Relaxed structures: P63mc ZnO(11-20) on F-43m CuCl(110)

2 cells of ZnO(11-20) on 3 of CuCl(110), with [0001] along [001]; the film is strained by +2.5% and +1.0% in the plane and −1.7% along its normal. The learned potential PET-MAD placed the film on the substrate, for up to three pairs of terminations. DFT then relaxed up to 6 Å on each side of the interface, with the rest of the substrate held and the rest of the film rigid, and the same atoms of each slab alone.

The interface (36 Cl, 36 Cu, 56 O and 56 Zn atoms), relaxed in r2SCAN+rVV10:
184
Lattice="0 5.3291 0 -11.3048 0 0 0 0 57.6" pbc="T T F"
Cl -11.293 3.621 7.094
Cl -7.525 3.621 7.094
Cl -3.757 3.621 7.094
Cu -9.406 2.866 8.159
Cu -5.638 2.866 8.159
Cu -1.87 2.866 8.159
Cu -11.29 4.483 9.131
Cu -7.521 4.483 9.131
Cu -3.753 4.483 9.131
Cl -9.414 0.84 9.234
Cl -5.646 0.84 9.234
Cl -1.877 0.84 9.234
Cu -9.425 2.542 10.701
Cu -5.656 2.542 10.701
Cu -1.888 2.542 10.701
Cl -7.537 3.783 11.266
Cl -3.769 3.783 11.266
Cl -0.001 3.783 11.266
Cu -7.536 0 12.954
Cu -3.768 0 12.954
Cu 0 0 12.954
Cl -9.421 1.332 12.954
Cl -5.652 1.332 12.954
Cl -1.884 1.332 12.954
Cu -9.421 2.665 14.839
Cu -5.652 2.665 14.839
Cu -1.884 2.665 14.839
Cl -7.536 3.997 14.839
Cl -3.768 3.997 14.839
Cl 0 3.997 14.839
Cu -7.536 0 16.723
Cu -3.768 0 16.723
Cu 0 0 16.723
Cl -9.421 1.332 16.723
Cl -5.652 1.332 16.723
Cl -1.884 1.332 16.723
Cu -9.421 2.665 18.607
Cu -5.652 2.665 18.607
Cu -1.884 2.665 18.607
Cl -7.536 3.997 18.607
Cl -3.768 3.997 18.607
Cl 0 3.997 18.607
Cu -7.536 0 20.491
Cu -3.768 0 20.491
Cu 0 0 20.491
Cl -9.421 1.332 20.491
Cl -5.652 1.332 20.491
Cl -1.884 1.332 20.491
Cu -9.421 2.665 22.375
Cu -5.652 2.665 22.375
Cu -1.884 2.665 22.375
Cl -7.536 3.997 22.375
Cl -3.768 3.997 22.375
Cl 0 3.997 22.375
Cl -5.542 1.247 24.234
Cl -2.076 1.19 24.171
Cl -9.345 1.292 24.2
Cu -11.294 0.162 24.325
Cu -7.479 5.306 24.34
Cu -3.853 4.76 24.51
Cu -2.607 2.835 25.691
Cu -5.129 2.829 25.81
Cl -0.38 3.769 25.778
Cl -7.328 3.785 25.996
Cu -10.474 1.946 26.188
Cl -3.842 4.471 26.77
Cl -9.759 0.304 27.557
Cl -1.652 1.603 27.718
Cu -3.904 1.817 27.968
Cu -7.126 4.516 28.027
Cl -6.082 1.494 28.064
Cu -0.211 5.019 28.645
Zn -7.289 2.53 29.926
Zn -1.613 2.544 29.941
O -7.307 4.481 29.92
O -1.522 4.478 29.892
O -3.43 1.85 30.011
Zn -9.084 5.313 30.001
O -9.037 1.867 30.066
Zn -3.245 5.297 30.129
O -4.411 4.536 31.445
Zn -6.282 5.224 31.414
O -6.273 1.865 31.495
O -0.626 1.874 31.472
Zn -10.053 2.563 31.494
Zn -4.455 2.552 31.496
O -10.067 4.538 31.516
Zn -0.577 5.228 31.526
O -7.232 4.54 33.033
O -9.115 1.874 33.122
O -3.464 1.875 33.086
Zn -7.268 2.55 33.06
Zn -1.612 2.553 33.067
O -1.621 4.543 33.051
Zn -9.084 5.229 33.095
Zn -3.482 5.226 33.096
O -0.65 1.873 34.645
O -10.099 4.542 34.649
O -4.448 4.534 34.649
Zn -6.309 5.216 34.642
O -6.296 1.871 34.652
Zn -4.447 2.547 34.661
Zn -10.098 2.558 34.667
Zn -0.647 5.217 34.653
O -9.122 1.873 36.234
O -3.47 1.873 36.234
Zn -7.265 2.546 36.234
Zn -1.613 2.546 36.234
O -7.269 4.537 36.232
O -1.616 4.537 36.232
Zn -9.13 5.212 36.233
Zn -3.478 5.212 36.233
O -6.296 1.873 37.823
O -0.644 1.873 37.823
Zn -10.091 2.546 37.823
Zn -4.439 2.546 37.823
O -10.095 4.537 37.821
O -4.442 4.537 37.821
Zn -6.304 5.212 37.821
Zn -0.651 5.212 37.821
O -9.122 1.873 39.411
O -3.47 1.873 39.411
Zn -7.265 2.546 39.411
Zn -1.613 2.546 39.411
O -7.269 4.537 39.409
O -1.616 4.537 39.409
Zn -9.13 5.212 39.41
Zn -3.478 5.212 39.41
O -6.296 1.873 41
O -0.644 1.873 41
Zn -10.091 2.546 41
Zn -4.439 2.546 41
O -10.095 4.537 40.998
O -4.442 4.537 40.998
Zn -6.304 5.212 40.998
Zn -0.651 5.212 40.998
O -9.122 1.873 42.589
O -3.47 1.873 42.589
Zn -7.265 2.546 42.588
Zn -1.613 2.546 42.588
O -7.269 4.537 42.586
O -1.616 4.537 42.586
Zn -9.13 5.212 42.587
Zn -3.478 5.212 42.587
O -6.296 1.873 44.177
O -0.644 1.873 44.177
Zn -10.091 2.546 44.177
Zn -4.439 2.546 44.177
O -10.095 4.537 44.175
O -4.442 4.537 44.175
Zn -6.304 5.212 44.175
Zn -0.651 5.212 44.175
O -9.122 1.873 45.766
O -3.47 1.873 45.766
Zn -7.265 2.546 45.765
Zn -1.613 2.546 45.765
O -7.269 4.537 45.763
O -1.616 4.537 45.763
Zn -9.13 5.212 45.764
Zn -3.478 5.212 45.764
Zn -10.106 2.559 47.323
Zn -4.454 2.559 47.323
Zn -6.287 5.225 47.321
Zn -0.634 5.225 47.321
O -6.311 1.883 47.356
O -0.658 1.883 47.356
O -10.082 4.546 47.354
O -4.43 4.546 47.354
O -9.149 1.869 48.934
O -3.496 1.869 48.934
O -7.246 4.533 48.931
O -1.593 4.533 48.931
Zn -7.308 2.551 48.984
Zn -1.655 2.551 48.984
Zn -9.086 5.216 48.983
Zn -3.433 5.216 48.983
Zn -6.072 0.028 50.251
Zn -0.419 0.028 50.251
Zn -10.319 2.689 50.259
Zn -4.667 2.689 50.259
O -6.32 1.852 50.497
O -0.668 1.852 50.497
O -10.073 4.516 50.496
O -4.421 4.516 50.496

The strained slab of P63mc ZnO(11-20) alone (56 O and 56 Zn atoms), relaxed in r2SCAN+rVV10:
112
Lattice="0 5.3291 0 -11.3048 0 0 0 0 33.6" pbc="T T F"
O -9.142 1.82 6.511
O -3.489 1.819 6.511
O -7.241 4.484 6.51
O -1.589 4.484 6.51
Zn -7.486 2.658 6.753
Zn -1.835 2.658 6.753
Zn -8.895 5.323 6.755
Zn -3.243 5.323 6.755
Zn -10.126 2.518 8.027
Zn -4.473 2.518 8.026
Zn -6.257 5.183 8.025
Zn -0.605 5.182 8.025
O -6.314 1.837 8.077
O -0.662 1.837 8.078
O -10.068 4.501 8.078
O -4.416 4.501 8.078
O -9.131 1.847 9.652
O -3.478 1.847 9.652
Zn -7.274 2.522 9.69
Zn -1.621 2.522 9.69
O -7.252 4.511 9.651
O -1.6 4.511 9.651
Zn -9.109 5.187 9.689
Zn -3.457 5.187 9.689
O -6.289 1.838 11.249
O -0.637 1.838 11.25
Zn -10.087 2.514 11.24
Zn -4.434 2.514 11.24
O -10.093 4.503 11.249
O -4.441 4.503 11.249
Zn -6.297 5.179 11.239
Zn -0.645 5.178 11.239
O -9.118 1.842 12.827
O -3.465 1.842 12.827
Zn -7.261 2.515 12.827
Zn -1.608 2.515 12.827
O -7.264 4.505 12.825
O -1.612 4.505 12.825
Zn -9.126 5.18 12.825
Zn -3.473 5.18 12.825
O -6.292 1.842 14.416
O -0.639 1.842 14.416
Zn -10.087 2.515 14.415
Zn -4.434 2.515 14.415
O -10.09 4.505 14.413
O -4.438 4.505 14.413
Zn -6.299 5.18 14.414
Zn -0.647 5.18 14.414
O -9.118 1.842 16.004
O -3.465 1.842 16.004
Zn -7.261 2.515 16.004
Zn -1.608 2.515 16.004
O -7.264 4.505 16.002
O -1.612 4.505 16.002
Zn -9.126 5.18 16.003
Zn -3.473 5.18 16.003
O -6.292 1.842 17.593
O -0.639 1.842 17.593
Zn -10.087 2.515 17.593
Zn -4.434 2.515 17.593
O -10.09 4.505 17.59
O -4.438 4.505 17.59
Zn -6.299 5.18 17.591
Zn -0.647 5.18 17.591
O -9.118 1.842 19.181
O -3.465 1.842 19.181
Zn -7.261 2.515 19.181
Zn -1.608 2.515 19.181
O -7.264 4.505 19.179
O -1.612 4.505 19.179
Zn -9.126 5.18 19.18
Zn -3.473 5.18 19.18
O -6.292 1.842 20.77
O -0.639 1.842 20.77
Zn -10.087 2.515 20.77
Zn -4.434 2.515 20.77
O -10.09 4.505 20.767
O -4.438 4.505 20.767
Zn -6.299 5.18 20.768
Zn -0.647 5.18 20.768
O -9.118 1.842 22.358
O -3.465 1.842 22.358
Zn -7.261 2.515 22.358
Zn -1.608 2.515 22.358
O -7.264 4.505 22.356
O -1.612 4.505 22.356
Zn -9.126 5.18 22.357
Zn -3.473 5.18 22.357
O -6.306 1.851 23.949
O -0.654 1.851 23.949
Zn -10.102 2.528 23.915
Zn -4.449 2.528 23.915
O -10.078 4.515 23.947
O -4.425 4.515 23.947
Zn -6.282 5.193 23.913
Zn -0.63 5.193 23.913
O -9.144 1.838 25.527
O -3.492 1.838 25.527
O -7.241 4.502 25.523
O -1.589 4.502 25.523
Zn -7.303 2.52 25.577
Zn -1.651 2.52 25.577
Zn -9.081 5.185 25.575
Zn -3.429 5.185 25.575
Zn -6.067 5.326 26.843
Zn -0.415 5.326 26.843
Zn -10.315 2.658 26.852
Zn -4.662 2.658 26.852
O -6.316 1.821 27.09
O -0.663 1.821 27.09
O -10.069 4.484 27.088
O -4.417 4.484 27.088
